Relaxed structures from a DFT study of these cases:
- solid Cu(C14H28N3OS)2 (C14H28N3OS has SMILES CC(C)N(C(=O)N=C([S-])N(C(C)C)C(C)C)C(C)C); molecular crystal, 1 formula unit per primitive cell
- gaseous Cu(C14H28N3OS)2 (C14H28N3OS has SMILES CC(C)N(C(=O)N=C([S-])N(C(C)C)C(C)C)C(C)C); 1 formula unit per primitive cell

They can include metastable forms, forms that only their symmetry keeps from distorting, and reference structures, such as a clean host or a free molecule. Many lattices were held, and may come from another functional.

The crystal (Cu(C14H28N3OS)2, net moment 1 μB), relaxed in rev-vdW-DF2 with the lattice free:
{"group": "P-1", "cell": {"a": 7.896, "b": 11.122, "c": 11.163, "alpha": 65.88, "beta": 78.8, "gamma": 72.15}, "sites": [["C", "2i", 0.0216, 0.8636, 0.3252], ["C", "2i", 0.0386, 0.8894, 0.1782], ["C", "2i", 0.0964, 0.0132, 0.6445], ["C", "2i", 0.101, 0.655, 0.605], ["C", "2i", 0.1298, 0.3202, 0.9633], ["C", "2i", 0.2293, 0.5673, 0.4195], ["C", "2i", 0.2297, 0.6669, 0.4815], ["C", "2i", 0.2954, 0.2045, 0.0135], ["C", "2i", 0.2961, 0.4234, 0.1737], ["C", "2i", 0.3094, 0.8882, 0.3595], ["C", "2i", 0.3411, 0.1133, 0.251], ["C", "2i", 0.3862, 0.7093, 0.8607], ["C", "2i", 0.42, 0.3298, 0.106], ["C", "2i", 0.4458, 0.2009, 0.9047], ["Cu", "1f", 0.5, 0, 0.5], ["H", "2i", 0.0201, 0.3159, 0.0417], ["H", "2i", 0.0396, 0.317, 0.4163], ["H", "2i", 0.0452, 0.9224, 0.6989], ["H", "2i", 0.0469, 0.2189, 0.6238], ["H", "2i", 0.0836, 0.3121, 0.8805], ["H", "2i", 0.0938, 0.9774, 0.1192], ["H", "2i", 0.0954, 0.0889, 0.8531], ["H", "2i", 0.0973, 0.5829, 0.3883], ["H", "2i", 0.1068, 0.0344, 0.5383], ["H", "2i", 0.1147, 0.7212, 0.6519], ["H", "2i", 0.1243, 0.7999, 0.1577], ["H", "2i", 0.1319, 0.5488, 0.6762], ["H", "2i", 0.1567, 0.4475, 0.1521], ["H", "2i", 0.158, 0.421, 0.9275], ["H", "2i", 0.2313, 0.992, 0.6736], ["H", "2i", 0.258, 0.1072, 0.0521], ["H", "2i", 0.2677, 0.4619, 0.4912], ["H", "2i", 0.299, 0.7792, 0.9075], ["H", "2i", 0.3043, 0.3756, 0.2807], ["H", "2i", 0.3269, 0.5766, 0.3331], ["H", "2i", 0.3357, 0.52, 0.1375], ["H", "2i", 0.3367, 0.617, 0.8972], ["H", "2i", 0.3653, 0.643, 0.5104], ["H", "2i", 0.3766, 0.7578, 0.7537], ["H", "2i", 0.4015, 0.1842, 0.8262], ["H", "2i", 0.4172, 0.3872, 0.9989], ["H", "2i", 0.4361, 0.8822, 0.0567], ["H", "2i", 0.4869, 0.2974, 0.8582], ["N", "2i", 0.1959, 0.8087, 0.3844], ["N", "2i", 0.2738, 0.0107, 0.2643], ["N", "2i", 0.3553, 0.2102, 0.1279], ["O", "2i", 0.3821, 0.1348, 0.3458], ["S", "2i", 0.4998, 0.8205, 0.4489]]}

A free molecule (28 C, 1 Cu, 56 H, 6 N, 2 O and 2 S atoms, net moment 1 μB), relaxed in rev-vdW-DF2:
95
pbc="F F F"
H 0.643 -1.278 -4.173
H 1.374 0.218 -4.812
H 0.752 0.178 -3.139
H 3.101 0.911 -2.237
H 3.685 0.982 -3.923
H 4.541 -0.026 -2.726
H 1.309 -3.912 -3.683
H 2.752 -4.902 -4.031
H 2.549 -3.327 -4.826
H 4.921 -2.578 -3.796
H 5.035 -4.206 -3.092
H 5.152 -2.772 -2.037
H -0.765 1.325 4.258
H -1.485 -0.191 4.864
H -0.795 -0.132 3.219
H -3.094 -0.931 2.235
H -3.748 -0.999 3.895
H -4.571 -0.018 2.654
H -1.46 3.935 3.728
H -2.935 4.898 4.01
H -2.737 3.331 4.82
H -5.049 2.534 3.693
H -5.163 4.157 2.98
H -5.208 2.719 1.924
H 0.693 -5.73 2.547
H 0.421 -5.361 4.27
H 2.07 -5.647 3.682
H 1.075 -3.064 5.207
H 1.728 -1.823 4.105
H 2.748 -3.199 4.62
H 2.917 -5.819 1.032
H 3.678 -4.657 -0.088
H 4.661 -5.468 1.161
H 5.423 -3.138 2.055
H 4.186 -1.946 2.536
H 4.43 -2.324 0.811
H -0.611 5.743 -2.458
H -0.286 5.394 -4.176
H -1.954 5.667 -3.634
H -0.895 3.105 -5.155
H -1.578 1.848 -4.09
H -2.587 3.225 -4.624
H -2.891 5.801 -1.013
H -3.703 4.629 0.058
H -4.627 5.454 -1.226
H -5.347 3.119 -2.15
H -4.087 1.943 -2.611
H -4.385 2.295 -0.888
H 3.139 -1.363 -4.284
H 2.926 -3.834 -1.812
H -3.262 1.356 4.263
H -2.995 3.821 1.791
H 0.191 -3.329 2.914
H 3.52 -4.316 2.943
H -0.09 3.349 -2.831
H -3.421 4.317 -2.966
N 2.24 -2.579 -0.2
N -2.239 2.57 0.209
O 1.63 -0.438 -0.953
O -1.61 0.446 0.994
S -0.123 -2.015 1.049
S 0.182 2.054 -0.947
C 2.097 -1.626 -1.14
C -2.108 1.625 1.159
C 1.485 -2.684 0.886
C -1.444 2.692 -0.846
N 2.592 -1.899 -2.386
N -2.65 1.894 2.385
N 1.992 -3.42 1.92
N -1.924 3.423 -1.897
C 1.266 -0.409 -3.912
C 3.549 0.325 -3.049
C 2.39 -3.873 -3.882
C 4.648 -3.189 -2.921
C -1.355 0.441 3.97
C -3.587 -0.347 3.021
C -2.548 3.876 3.882
C -4.75 3.148 2.828
C 1.1 -5.196 3.419
C 1.726 -2.899 4.335
C 3.675 -5.026 0.944
C 4.418 -2.75 1.822
C -0.99 5.218 -3.348
C -1.574 2.927 -4.307
C -3.653 5.008 -0.969
C -4.346 2.735 -1.892
C 2.653 -0.857 -3.435
C 3.133 -3.232 -2.706
C -2.731 0.856 3.436
C -3.228 3.218 2.678
C 1.203 -3.696 3.137
C 3.4 -3.89 1.935
C -1.095 3.714 -3.084
C -3.333 3.883 -1.958
Cu 0.019 0.011 0.033

A free molecule (28 C, 1 Cu, 56 H, 6 N, 2 O and 2 S atoms, net moment 1 μB), relaxed in rev-vdW-DF2:
95
pbc="F F F"
H 0.145 3.275 0.105
H 0.101 4.249 -1.394
H 0.475 5.028 0.166
H 2.465 2.799 1.231
H 2.755 4.559 1.305
H 3.937 3.497 0.497
H 1.238 3.825 -3.871
H 2.742 4.387 -4.647
H 2.173 5.169 -3.159
H 4.535 4.56 -2.017
H 5.01 3.851 -3.577
H 5.071 2.858 -2.095
H -0.145 -3.275 -0.105
H -0.101 -4.249 1.394
H -0.475 -5.028 -0.166
H -2.465 -2.799 -1.231
H -2.755 -4.559 -1.305
H -3.937 -3.497 -0.497
H -1.238 -3.825 3.871
H -2.742 -4.387 4.647
H -2.173 -5.169 3.159
H -4.535 -4.56 2.017
H -5.01 -3.851 3.577
H -5.071 -2.858 2.095
H 3.43 -3.328 -5.16
H 1.906 -2.451 -5.476
H 1.881 -4.189 -5.08
H 2.35 -4.963 -2.68
H 2.622 -3.746 -1.404
H 3.901 -4.097 -2.604
H 3.83 -0.579 -5.319
H 4.222 0.675 -4.112
H 5.504 -0.4 -4.731
H 6.069 -1.107 -2.283
H 4.776 -1.776 -1.252
H 4.775 -0.041 -1.663
H -1.906 2.451 5.476
H -1.881 4.189 5.08
H -3.43 3.328 5.16
H -3.901 4.097 2.604
H -2.35 4.963 2.68
H -2.622 3.746 1.404
H -3.83 0.579 5.319
H -4.222 -0.675 4.112
H -5.504 0.4 4.731
H -4.776 1.776 1.252
H -4.775 0.041 1.663
H -6.069 1.107 2.283
H 2.528 4.772 -1.107
H 3.101 2.249 -3.467
H -2.528 -4.772 1.107
H -3.101 -2.249 3.467
H 1.138 -2.861 -3.154
H 4.53 -2.331 -3.671
H -1.138 2.861 3.154
H -4.53 2.331 3.671
N 2.505 0.572 -2.255
N -2.505 -0.572 2.255
O 1.459 1.253 -0.264
O -1.459 -1.253 0.264
S 0.324 -1.051 -1.986
S -0.324 1.051 1.986
C 2.065 1.493 -1.377
C -2.065 -1.493 1.377
C 1.965 -0.628 -2.423
C -1.965 0.628 2.423
N 2.385 2.798 -1.631
N -2.385 -2.798 1.631
N 2.739 -1.572 -3.036
N -2.739 1.572 3.036
C 0.614 4.111 -0.43
C 2.863 3.659 0.679
C 2.253 4.201 -3.678
C 4.503 3.639 -2.623
C -0.614 -4.111 0.43
C -2.863 -3.659 -0.679
C -2.253 -4.201 3.678
C -4.503 -3.639 2.623
C 2.375 -3.231 -4.857
C 2.813 -3.988 -2.46
C 4.444 -0.348 -4.436
C 4.995 -1.046 -2.045
C -2.375 3.231 4.857
C -2.813 3.988 2.46
C -4.444 0.348 4.436
C -4.995 1.046 2.045
C 2.112 3.864 -0.641
C 3.066 3.177 -2.881
C -2.112 -3.864 0.641
C -3.066 -3.177 2.881
C 2.214 -2.912 -3.369
C 4.182 -1.352 -3.308
C -2.214 2.912 3.369
C -4.182 1.352 3.308
Cu 0 0 0
